Relaxed point defects in InLiO2 (Pmm2)

Each is one defect in a periodic cell, named by the atoms that it adds and removes. Nearby atoms may have rearranged, and its site needn't be the most stable one. Unless it was free, the lattice is the bulk crystal's, which may come from another functional.

One O vacancy (In24Li24O47, charge +2), loosely relaxed in r2SCAN:
95
Lattice="-8.7662 -4.3448 0 0 4.3448 9.1225 -8.7662 8.6897 0" pbc="T T T"
O -8.765 -2.178 0.133
O -10.934 0.018 0.13
O -6.588 0.006 0.119
O -2.175 -0.009 0.119
O -8.762 2.217 0.094
O -15.367 4.325 0.126
O -10.907 4.338 0.109
O -6.624 4.353 0.104
O -8.77 6.473 0.091
O -8.763 0.012 2.081
O -4.385 -0.004 2.133
O -13.144 4.337 2.123
O -4.384 4.356 2.122
O -8.768 8.679 2.13
O -8.764 4.345 2.162
In -8.765 -2.162 2.273
In -11.052 0.002 2.281
In -6.48 -0.001 2.269
In -2.295 0 2.26
In -8.765 2.16 2.304
In -15.24 4.343 2.266
In -11.065 4.343 2.3
In -6.461 4.344 2.301
In -8.768 6.521 2.296
Li -13.149 2.165 2.436
Li -4.379 2.168 2.411
Li -13.154 6.526 2.385
O -10.935 2.18 2.477
O -6.595 2.18 2.47
O -2.171 2.177 2.46
O -15.357 6.517 2.461
O -10.931 6.506 2.463
O -6.605 6.506 2.463
O -10.946 -0.004 4.436
O -6.584 -0.006 4.428
O -15.386 4.341 4.409
O -10.913 8.688 4.407
Li -8.767 8.691 4.418
O -8.765 2.166 4.463
O -6.575 4.348 4.454
O -10.961 4.351 4.451
O -8.767 6.572 4.478
O -8.768 10.808 4.456
O -4.373 2.163 4.638
O -13.151 6.518 4.648
O -4.393 6.524 4.639
In -10.936 2.169 4.724
In -6.593 2.17 4.718
In -2.163 2.169 4.705
Li -13.107 4.34 4.687
Li -4.384 4.344 4.724
In -15.371 6.512 4.705
In -10.932 6.525 4.716
In -6.605 6.52 4.714
Li -13.195 8.694 4.651
Li -8.762 0.082 4.899
Li -8.764 4.269 4.896
Li -8.765 6.209 6.741
Li -8.766 11.17 6.737
O -8.767 0.04 6.839
Li -6.724 0.098 6.84
O -10.989 2.173 6.818
Li -8.765 2.17 6.806
O -6.542 2.168 6.815
In -4.372 2.178 6.838
Li -10.809 4.244 6.835
Li -6.723 4.241 6.837
O -8.767 4.302 6.838
Li -2.043 4.443 6.847
O -15.386 6.379 6.805
In -13.149 6.52 6.832
In -4.391 6.508 6.84
O -10.915 6.658 6.813
O -6.614 6.656 6.813
Li -11.181 8.689 6.834
O -10.915 10.718 6.808
O -4.379 4.343 6.902
O -13.12 4.355 6.911
O -13.182 8.68 6.911
Li -6.354 8.695 6.855
Li -10.922 2.169 8.834
Li -6.612 2.181 8.83
Li -15.382 6.515 8.811
Li -10.911 6.516 8.813
Li -6.604 6.513 8.819
Li -10.928 10.86 8.824
In -8.769 0.017 8.899
In -8.764 4.326 8.896
O -4.358 2.162 9.013
O -13.153 6.517 8.993
O -4.407 6.525 9.011
In -13.122 4.347 9.074
In -4.387 4.344 9.06
In -13.17 8.684 9.068
In -8.766 8.686 9.09

One O vacancy (In24Li24O47, charge +1, atomic moments summing to 0.6 μB), loosely relaxed in r2SCAN:
95
Lattice="-8.7662 -4.3448 0 0 4.3448 9.1225 -8.7662 8.6897 0" pbc="T T T"
O -8.767 -2.18 0.14
O -10.942 -0.002 0.135
O -6.583 -0.013 0.129
O -2.181 0.008 0.127
O -8.761 2.15 0.106
O -15.359 4.348 0.133
O -10.967 4.337 0.115
O -6.564 4.342 0.111
O -8.773 6.543 0.109
O -8.764 4.342 2.037
O -8.763 -0.001 2.107
O -4.384 -0.002 2.145
O -4.377 4.346 2.148
O -13.149 4.342 2.151
O -8.768 8.686 2.156
In -8.766 -2.167 2.287
In -11.046 0.002 2.287
In -6.481 -0.001 2.279
In -2.291 -0.001 2.27
In -8.763 2.178 2.262
In -15.245 4.342 2.277
In -11.046 4.344 2.264
In -6.479 4.341 2.264
In -8.769 6.5 2.26
Li -13.149 2.165 2.432
Li -4.381 2.174 2.415
Li -13.15 6.518 2.388
O -10.941 2.172 2.472
O -6.585 2.17 2.468
O -2.173 2.176 2.476
O -15.358 6.518 2.475
O -10.941 6.515 2.466
O -6.594 6.511 2.464
O -10.94 -0.004 4.445
O -6.583 -0.005 4.438
O -8.764 2.178 4.436
O -15.388 4.339 4.423
O -10.947 4.347 4.427
O -6.588 4.345 4.427
O -10.918 8.686 4.421
O -8.767 6.539 4.453
Li -8.767 8.693 4.47
O -8.767 10.808 4.468
O -4.378 2.165 4.639
O -13.15 6.515 4.647
O -4.388 6.519 4.636
In -10.929 2.174 4.713
In -6.599 2.174 4.709
In -2.162 2.167 4.721
Li -13.114 4.341 4.675
Li -4.386 4.342 4.706
In -15.37 6.51 4.72
In -10.927 6.516 4.715
In -6.608 6.515 4.712
Li -13.181 8.691 4.672
Li -8.763 0.068 4.901
Li -8.762 4.293 4.903
O -8.763 0.039 6.836
Li -6.713 0.09 6.844
O -10.983 2.171 6.812
Li -8.765 2.17 6.806
O -6.547 2.176 6.811
In -4.374 2.179 6.843
Li -10.81 4.25 6.844
O -8.768 4.304 6.837
Li -6.726 4.254 6.844
Li -2.038 4.433 6.84
Li -8.759 6.239 6.784
O -15.358 6.413 6.813
In -13.147 6.516 6.842
In -4.391 6.507 6.839
O -10.939 6.621 6.811
O -6.593 6.609 6.809
O -10.94 10.76 6.816
Li -8.763 11.138 6.78
O -13.13 4.347 6.907
O -4.384 4.343 6.902
O -13.174 8.685 6.911
Li -11.13 8.678 6.875
Li -6.401 8.691 6.892
Li -10.929 2.166 8.838
Li -6.606 2.179 8.837
Li -15.38 6.507 8.825
Li -10.897 6.527 8.823
Li -6.62 6.529 8.827
In -8.766 8.689 8.8
Li -10.909 10.851 8.831
In -8.768 0.017 8.901
In -8.764 4.323 8.902
O -4.372 2.172 9.022
O -13.158 6.516 9.008
O -4.392 6.515 9.014
In -13.125 4.344 9.08
In -4.386 4.346 9.066
In -13.167 8.687 9.079

One O vacancy (In24Li24O47), loosely relaxed in r2SCAN:
95
Lattice="-8.7662 -4.3448 0 0 4.3448 9.1225 -8.7662 8.6897 0" pbc="T T T"
O -8.766 -2.179 0.146
O -10.951 -0.027 0.137
O -6.581 -0.024 0.135
O -2.185 0.025 0.139
O -8.767 2.109 0.104
O -11 4.347 0.115
O -6.529 4.342 0.113
O -15.351 4.368 0.139
O -8.767 6.588 0.111
O -8.764 -0.007 2.125
O -8.766 4.343 2.056
O -4.385 -0.001 2.155
In -8.764 2.196 2.229
In -11.028 4.345 2.241
In -6.502 4.345 2.241
O -4.377 4.334 2.174
O -13.152 4.354 2.177
In -8.768 6.486 2.23
O -8.766 8.697 2.178
In -8.765 -2.166 2.297
In -11.042 0.003 2.29
In -6.483 0.001 2.283
In -2.289 -0.002 2.281
In -15.248 4.343 2.286
Li -13.145 2.168 2.44
Li -4.394 2.183 2.442
Li -13.141 6.511 2.43
O -10.949 2.167 2.468
O -6.58 2.165 2.468
O -2.173 2.174 2.489
O -15.357 6.52 2.489
O -10.95 6.522 2.47
O -6.584 6.521 2.467
O -6.581 -0.002 4.446
O -8.766 2.173 4.422
O -15.387 4.341 4.442
O -10.945 4.344 4.418
O -6.585 4.344 4.417
O -8.767 6.543 4.431
O -10.922 8.688 4.438
O -8.767 -2.21 4.476
O -10.945 -0.003 4.451
Li -8.766 8.676 4.525
O -4.384 2.162 4.635
O -13.149 6.519 4.643
O -4.385 6.523 4.63
In -10.923 2.177 4.706
In -6.61 2.18 4.705
In -2.161 2.168 4.73
Li -13.112 4.338 4.664
Li -4.392 4.346 4.676
In -15.372 6.511 4.729
In -10.919 6.513 4.712
In -6.615 6.511 4.71
Li -13.178 8.692 4.7
Li -8.763 0.062 4.895
Li -8.766 4.304 4.886
O -8.767 0.035 6.833
Li -6.721 0.057 6.837
O -10.979 2.174 6.807
Li -8.766 2.172 6.805
O -6.555 2.173 6.807
In -4.386 2.183 6.843
O -8.767 4.309 6.834
Li -6.72 4.296 6.845
Li -2.045 4.396 6.828
Li -8.762 6.258 6.831
O -15.331 6.473 6.819
In -4.386 6.507 6.837
O -10.958 6.561 6.808
O -6.572 6.557 6.805
O -10.968 10.818 6.819
Li -8.763 11.121 6.81
O -13.151 4.342 6.902
Li -10.812 4.287 6.851
O -4.39 4.344 6.903
In -13.143 6.514 6.852
O -13.143 8.692 6.905
Li -11.104 8.687 6.886
Li -6.425 8.685 6.89
In -8.765 8.691 8.483
Li -10.938 2.166 8.834
Li -6.598 2.178 8.837
Li -15.41 6.477 8.832
Li -10.88 6.558 8.833
Li -6.642 6.555 8.829
Li -10.888 10.825 8.832
In -8.769 0.023 8.902
In -8.765 4.318 8.904
O -4.392 2.179 9.018
O -13.147 6.516 9.019
O -4.382 6.509 9.011
In -13.13 4.341 9.085
In -4.385 4.346 9.075
In -13.167 8.689 9.088
